Relaxed structures from a DFT study of interstitial H near the interface of SiO2 on Si(001)

They can include metastable forms and reference structures, such as a clean host or a free molecule. Learned potentials proposed many of the starting structures, and made any amorphous part.

A periodic cell (H13O172Si332, net moment 1 μB), relaxed in HSE06:
517
Lattice="12.1738 12.1738 0 -12.1738 12.1738 0 -0.3008 0.1299 29.8115" pbc="T T T"
O 0.961 8.333 0.025
O 0.966 20.503 0.032
O 5.976 6.083 0.13
Si -2.807 11.261 0.13
Si 9.368 11.264 0.131
O 5.975 18.247 0.125
O -8.359 13.548 0.246
O 3.819 13.55 0.251
Si 2.456 8.955 0.414
Si 2.46 21.127 0.419
O -1.743 10.115 0.51
O -1.743 22.29 0.51
Si 4.486 5.561 0.645
Si -5.049 10.568 0.649
Si -9.91 13.096 0.565
Si 2.266 13.098 0.568
Si 4.486 17.73 0.647
Si -4.714 6.62 0.689
Si -0.451 7.686 0.651
Si 7.127 10.574 0.652
Si -6.88 14.088 0.715
Si 5.298 14.09 0.72
Si -4.711 18.8 0.694
Si -0.45 19.859 0.654
Si -0.267 3.912 0.766
Si -0.269 16.086 0.766
Si -2.613 3.296 0.926
Si -2.615 15.469 0.926
O -2.31 12.502 1.02
O 9.867 12.503 1.023
Si -9.851 10.981 1.703
Si 2.324 10.982 1.701
Si 3.512 7.346 1.828
Si 3.518 19.515 1.835
Si -4.973 8.588 1.945
Si -1.263 9.438 1.944
Si -6.06 12.249 1.942
Si -1.264 21.613 1.944
Si 1.116 2.434 1.972
Si -0.075 5.878 2.003
Si 7.204 8.597 1.951
Si 6.118 12.253 1.95
Si 1.117 14.61 1.973
Si -0.074 18.05 2.005
Si -3.76 4.977 2.06
Si -7.355 15.912 2.072
Si 4.823 15.913 2.079
Si -3.762 17.151 2.059
Si -2.517 13.575 2.239
Si 9.659 13.576 2.24
Si 5.313 8.021 3.239
Si 0.52 10.417 3.183
Si -8 11.559 3.162
Si 4.175 11.562 3.164
Si 0.519 22.589 3.185
Si 2.921 3.144 3.326
Si 1.765 6.646 3.271
Si -6.85 8.009 3.252
Si -3.138 9.083 3.336
Si 9.04 9.097 3.348
Si 2.922 15.319 3.329
Si 1.766 18.817 3.273
Si -1.925 5.561 3.406
Si -4.374 12.86 3.448
Si -5.539 16.463 3.417
Si 6.641 16.461 3.425
Si -1.927 17.736 3.405
Si -0.591 1.781 3.465
Si 7.806 12.864 3.456
Si -0.592 13.954 3.462
Si 5.968 6.19 4.628
Si 1.128 8.551 4.557
Si -7.426 9.801 4.64
Si 4.75 9.807 4.642
Si -8.629 13.396 4.57
Si 3.545 13.399 4.573
Si 1.126 20.721 4.557
Si -1.298 3.68 4.702
Si 2.361 4.92 4.729
Si -6.182 6.181 4.654
Si -3.745 10.946 4.664
Si 8.442 10.963 4.686
Si -0.051 12.108 4.735
Si -1.302 15.853 4.698
Si 2.366 17.095 4.734
Si -0.05 24.282 4.738
Si -2.521 7.347 4.777
Si -4.977 14.658 4.791
Si 7.204 14.661 4.802
Si -2.527 19.521 4.774
Si 4.195 5.534 6.042
Si -0.648 7.975 6.032
Si 2.93 9.161 5.985
Si -5.585 10.364 6.017
Si 6.593 10.372 6.023
Si -1.929 11.532 6.028
Si -10.394 12.785 6.025
Si 1.778 12.788 6.026
Si -6.847 14.01 6.027
Si 5.331 14.013 6.03
Si 0.517 16.482 6.049
Si -4.407 18.924 6.036
Si -0.653 20.146 6.029
Si 2.929 21.328 5.985
Si -3.108 3.076 6.087
Si 0.518 4.307 6.052
Si -4.374 6.738 6.069
Si 10.26 11.557 6.06
Si -3.117 15.248 6.075
Si 4.202 17.705 6.051
Si 1.138 2.456 7.37
Si -3.743 4.906 7.42
Si -0.072 6.137 7.395
Si 3.566 7.357 7.383
Si -4.97 8.561 7.416
Si 7.2 8.561 7.413
Si -1.295 9.76 7.425
Si -9.82 10.965 7.385
Si 2.357 10.974 7.388
Si -6.198 12.192 7.379
Si 5.985 12.201 7.384
Si -2.533 13.374 7.359
Si 9.667 13.406 7.404
Si 1.14 14.638 7.371
Si -7.409 15.854 7.38
Si 4.778 15.854 7.39
Si -3.788 17.09 7.374
Si -0.071 18.308 7.393
Si 3.569 19.528 7.389
Si -1.296 21.928 7.428
Si -0.682 1.86 8.745
Si 2.948 3.08 8.739
Si -8.009 11.572 8.749
Si -4.363 12.808 8.728
Si 7.822 12.816 8.738
Si -0.708 13.979 8.679
Si 2.958 15.249 8.745
Si -1.963 17.741 8.678
Si -1.9 5.525 8.752
Si 1.752 6.731 8.75
Si -6.781 7.94 8.776
Si 5.386 7.941 8.77
Si -3.13 9.146 8.774
Si 0.53 10.407 8.763
Si 4.173 11.579 8.751
Si -5.587 16.447 8.752
Si 6.605 16.45 8.764
Si 1.751 18.905 8.755
Si -3.134 21.317 8.776
Si 0.528 22.57 8.761
Si -1.639 15.764 9.838
Si -1.275 3.696 10.106
Si 2.37 4.902 10.109
Si -6.145 6.107 10.14
Si -2.518 7.313 10.135
Si 1.13 8.559 10.09
Si -7.387 9.769 10.117
Si 4.787 9.77 10.116
Si -3.742 11 10.095
Si 8.432 10.998 10.099
Si -12.26 12.227 10.116
Si -0.077 12.242 10.124
Si -8.644 13.413 10.087
Si 3.57 13.424 10.096
Si -5.002 14.614 10.101
Si 7.238 14.637 10.116
Si 2.467 17.104 10.101
Si -6.193 18.267 10.127
Si -2.54 19.478 10.14
Si 1.129 20.728 10.094
H -0.356 16.095 10.825
Si 2.953 9.145 11.439
Si -1.918 11.63 11.449
Si -6.827 14.008 11.44
Si 5.4 14.025 11.45
Si -0.687 20.098 11.45
Si 2.954 21.315 11.444
Si -3.107 3.106 11.466
Si 0.568 4.278 11.469
Si 4.168 5.498 11.514
Si -4.327 6.687 11.512
Si -0.682 7.935 11.454
Si -5.563 10.401 11.458
Si 6.61 10.4 11.458
Si 10.254 11.625 11.454
Si -10.447 12.833 11.48
Si 1.754 12.847 11.481
Si -3.207 15.249 11.463
Si 4.226 17.688 11.532
Si -4.365 18.85 11.502
Si 0.916 16.553 11.718
Si -0.028 6.107 12.801
Si 3.534 7.351 12.845
Si 7.189 8.55 12.777
Si -4.976 8.556 12.78
Si -1.334 9.775 12.76
Si -9.84 10.965 12.763
Si 2.339 10.969 12.762
Si -6.179 12.229 12.82
Si 6.004 12.228 12.825
Si -2.485 13.478 12.809
Si 9.684 13.473 12.819
Si -7.372 15.814 12.84
Si -1.336 21.939 12.759
Si 1.185 2.486 12.888
Si -3.715 4.866 12.92
Si 4.823 15.814 12.857
Si -3.729 17.04 12.909
Si -0.002 18.333 12.867
Si 3.544 19.53 12.857
Si 1.267 14.628 12.971
Si -3.177 9.209 14.107
Si 8.994 9.197 14.103
Si 0.507 10.331 14.08
Si -8.031 11.559 14.122
Si 4.149 11.56 14.125
Si -4.341 12.931 14.148
Si 0.506 22.496 14.083
Si -0.675 1.903 14.209
Si -1.807 5.514 14.181
Si 1.74 6.7 14.239
Si -6.787 7.988 14.16
Si 5.376 7.982 14.154
Si 7.834 12.925 14.158
Si -0.668 14.088 14.204
Si -1.811 17.675 14.176
Si -9.123 15.194 14.281
Si 3.107 15.178 14.342
Si -5.597 16.398 14.27
Si 6.593 16.398 14.284
Si 1.767 18.905 14.289
Si -2.448 7.41 15.417
Si -3.794 11.078 15.422
Si 8.38 11.064 15.42
Si -0.087 12.16 15.407
Si -2.446 19.576 15.415
Si -0.093 24.323 15.409
Si -6.189 6.169 15.483
Si 1.059 8.549 15.546
Si -7.392 9.794 15.537
Si 4.782 9.789 15.534
Si -6.192 18.341 15.475
Si -1.24 3.715 15.632
Si 2.506 4.901 15.595
Si -8.578 13.282 15.615
Si -1.239 15.887 15.635
Si 2.521 17.075 15.617
Si 1.071 20.748 15.582
Si 3.629 13.261 15.653
Si -5.024 14.568 15.739
Si 7.16 14.563 15.753
Si -4.221 6.601 16.637
Si -4.223 18.767 16.633
Si -1.881 11.443 16.707
Si 10.287 11.432 16.71
Si -9.322 9.382 16.83
Si 2.842 9.353 16.805
Si -5.723 10.935 16.758
Si 6.457 10.921 16.763
Si -10.39 12.288 16.796
Si 1.789 12.273 16.802
Si -3.275 3.564 16.88
Si 0.691 4.329 16.927
Si -0.917 8.464 16.868
Si -3.281 15.73 16.876
Si 0.695 16.495 16.931
Si -0.918 20.634 16.876
Si 4.314 5.574 17.001
Si -6.636 13.219 16.991
Si 5.566 13.202 17.016
Si 4.323 17.76 17.021
O -3.87 5.074 17.109
O -3.874 17.24 17.103
O -1.429 9.961 17.23
O -1.441 22.126 17.242
O 2.326 10.815 17.311
O -9.814 10.853 17.333
O 0.397 5.78 17.6
O 0.402 17.942 17.612
H -7.373 16.517 17.693
H 4.815 16.542 17.728
O -4.318 7.636 17.893
H -2.124 12.322 17.88
H 10.039 12.317 17.878
O -4.315 19.795 17.895
O 3.092 8.419 18.141
O 1.067 3.363 18.188
O 6.898 10.147 18.153
O -5.282 10.163 18.15
O 1.269 12.931 18.196
O -10.921 12.959 18.179
O 1.06 15.51 18.18
O 3.098 20.615 18.162
O -2.943 3.119 18.421
O -0.832 7.846 18.376
O -2.953 15.284 18.417
O -0.837 20.008 18.38
Si 4.161 7.298 18.642
Si 4.164 19.488 18.654
Si -0.467 6.353 18.835
Si -5.129 8.688 18.8
Si 7.044 8.671 18.801
Si -0.472 18.515 18.839
Si 1.588 2.098 19.039
O -1.802 5.474 18.991
O -6.615 8.08 18.965
O 5.555 8.066 18.951
Si 1.593 14.256 19.041
O -1.808 17.637 18.983
Si -7.567 13.501 19.206
Si 4.613 13.498 19.215
O -8.975 14.348 19.235
O 3.204 14.345 19.232
Si -2.503 4.155 19.594
Si -2.507 16.319 19.59
O -7.852 12.012 19.818
O 4.321 12.009 19.824
O 3.733 6.718 20.12
O 3.733 18.9 20.129
O 0.409 6.346 20.17
O -4.321 8.836 20.186
O 7.846 8.822 20.19
O -6.543 14.283 20.188
O 5.624 14.286 20.204
O 0.398 18.509 20.177
O 0.784 1.979 20.439
O -3.766 4.643 20.444
O 0.788 14.148 20.442
O -3.766 16.807 20.445
O -1.413 3.41 20.485
O -1.411 15.576 20.476
H -10.043 11.001 20.613
H 2.126 11.008 20.621
O -6.089 17.904 20.8
O 6.082 17.904 20.806
H 2.41 7.958 21.074
O -3.447 11.146 21.143
O 8.725 11.142 21.135
Si -8.711 11.388 21.071
Si 3.461 11.389 21.077
O -1.582 13.046 21.143
O 10.589 13.046 21.136
O -4.174 13.633 21.095
O 7.998 13.63 21.095
H 2.407 20.126 21.073
Si -0.638 2.195 21.176
Si -0.635 14.368 21.177
Si 4.712 6.356 21.382
Si 4.712 18.532 21.389
Si -4.899 4.922 21.532
Si -4.047 9.697 21.526
Si 8.123 9.694 21.523
Si -5.625 14.193 21.515
Si 6.552 14.195 21.523
Si -4.902 17.092 21.53
Si 0.539 6.96 21.652
O 1.716 8.056 21.73
O -7.962 10.103 21.703
O 4.205 10.1 21.706
Si -3.057 12.613 21.664
Si 9.116 12.609 21.659
Si 0.533 19.134 21.654
O 1.707 20.234 21.722
O -0.846 7.667 22.058
O -5.454 15.686 22.107
O 6.729 15.688 22.112
O -0.852 19.839 22.06
O -7.12 7.698 22.211
O 5.052 7.696 22.203
O -8.824 12.526 22.22
O 3.355 12.528 22.224
O 4.01 5.232 22.3
O -5.449 9.807 22.305
O 6.72 9.809 22.3
O 4.008 17.409 22.305
O -2.983 9.02 22.51
O -2.986 21.196 22.511
O 0.789 5.697 22.629
Si -6.934 9.254 22.598
Si 5.238 9.252 22.595
O -6.317 13.253 22.647
O 0.793 17.875 22.634
O -0.4 2.65 22.708
O 5.863 13.257 22.658
O -0.397 14.83 22.707
O -4.397 5.821 22.78
O -4.401 17.989 22.78
O -2.205 4.566 23.208
Si -1.786 8.235 23.223
Si -7.84 13.314 23.221
Si 4.338 13.317 23.227
O -8.277 14.861 23.176
O 3.899 14.863 23.181
O -2.204 16.743 23.208
Si -1.791 20.41 23.225
O -3.132 12.709 23.278
O 9.045 12.702 23.274
Si 3.88 4.238 23.568
Si 3.879 16.413 23.573
Si -1.166 3.508 23.845
Si -1.165 15.686 23.845
Si -3.216 5.641 23.869
Si -3.219 17.814 23.869
O -2.434 7.03 24.095
O -2.442 19.206 24.096
Si 1.081 5.316 24.16
O -0.906 9.15 24.231
O -7.172 9.422 24.198
O 5.003 9.418 24.196
Si 1.083 17.493 24.165
O -0.909 21.323 24.233
O 2.462 4.517 24.27
O 2.462 16.691 24.276
O -0.869 12.415 24.482
O 11.305 12.412 24.482
Si -2.317 13.112 24.603
Si 9.856 13.107 24.6
O -2.062 2.519 24.75
O -0.079 4.325 24.714
O -7.934 12.638 24.696
O 4.242 12.639 24.7
O -0.079 16.503 24.716
O -7.129 16.7 24.659
O 5.044 16.703 24.663
O -2.059 14.698 24.751
O 1.145 6.669 25.022
O -10.476 11.996 24.98
O 1.698 11.999 24.98
O 1.149 18.845 25.027
O 4.803 7.055 25.159
O 4.8 19.232 25.162
O -3.77 5.109 25.281
O -3.771 17.282 25.282
Si -6.739 8.51 25.469
Si 5.436 8.508 25.468
O -5.116 8.501 25.633
O 7.058 8.501 25.634
Si -11.95 12.152 25.626
Si 0.224 12.153 25.627
Si -0.997 9.371 25.841
Si -9.088 12.281 25.775
Si 3.086 12.282 25.776
Si -0.997 21.544 25.843
Si 4.946 5.611 25.856
O -3.104 12.63 25.905
O 9.068 12.625 25.902
Si 4.946 17.788 25.86
O -2.584 9.413 26.12
O -2.585 21.588 26.123
O -0.245 10.742 26.304
O -0.244 22.915 26.305
Si 1.126 7.371 26.472
O 2.262 8.521 26.508
Si 1.127 19.547 26.477
O 2.262 20.697 26.514
O 0.319 1.303 26.593
O -0.302 8.128 26.63
Si -4.099 9.269 26.641
Si 8.074 9.269 26.643
O 0.319 13.477 26.596
O -0.302 20.302 26.633
O -8.868 11.009 26.74
O 3.304 11.007 26.738
O -5.893 17.901 26.741
O 6.283 17.905 26.742
Si -4.419 5.073 26.752
O 3.683 5.218 26.762
O -4.703 10.76 26.827
O 7.469 10.76 26.831
O -9.264 13.567 26.75
O 2.91 13.567 26.753
Si -4.42 17.246 26.753
O 3.685 17.394 26.769
O -7.362 8.989 26.888
O 4.81 8.986 26.886
Si -3.883 12.103 27.196
Si 8.291 12.103 27.196
O -4.708 15.73 27.207
O 7.465 15.732 27.209
Si -8.857 9.485 27.267
Si 3.315 9.483 27.263
Si -10.614 14.097 27.478
Si 1.56 14.098 27.48
O 1.751 3.544 27.634
O 1.397 6.199 27.574
O 1.75 15.718 27.633
O 1.398 18.375 27.58
Si 2.485 4.999 27.811
O -3.45 5.886 27.767
O -4.886 13.217 27.772
O 7.289 13.219 27.771
Si 2.485 17.173 27.814
O -3.453 18.06 27.77
O -4.009 8.478 28.044
O -4.009 20.652 28.046
O -2.846 11.731 28.377
O 9.329 11.735 28.377
Si -4.884 14.693 28.424
Si 7.291 14.694 28.425
Si -3.441 7.156 28.805
O 3.004 9.389 28.85
Si -3.44 19.33 28.807
O -9.167 9.39 28.855
O -10.897 13.388 28.907
O 1.28 13.391 28.91
H -0.172 4.274 29.167
H -6.135 10.484 29.218
H 6.036 10.491 29.224
H -0.173 16.449 29.167
O 3.169 5.171 29.27
O -1.917 7.426 29.346
O -6.279 14.767 29.258
O 5.898 14.768 29.262
O 3.166 17.339 29.276
O -1.915 19.6 29.347
O -3.621 14.992 29.377
O 8.555 14.992 29.377
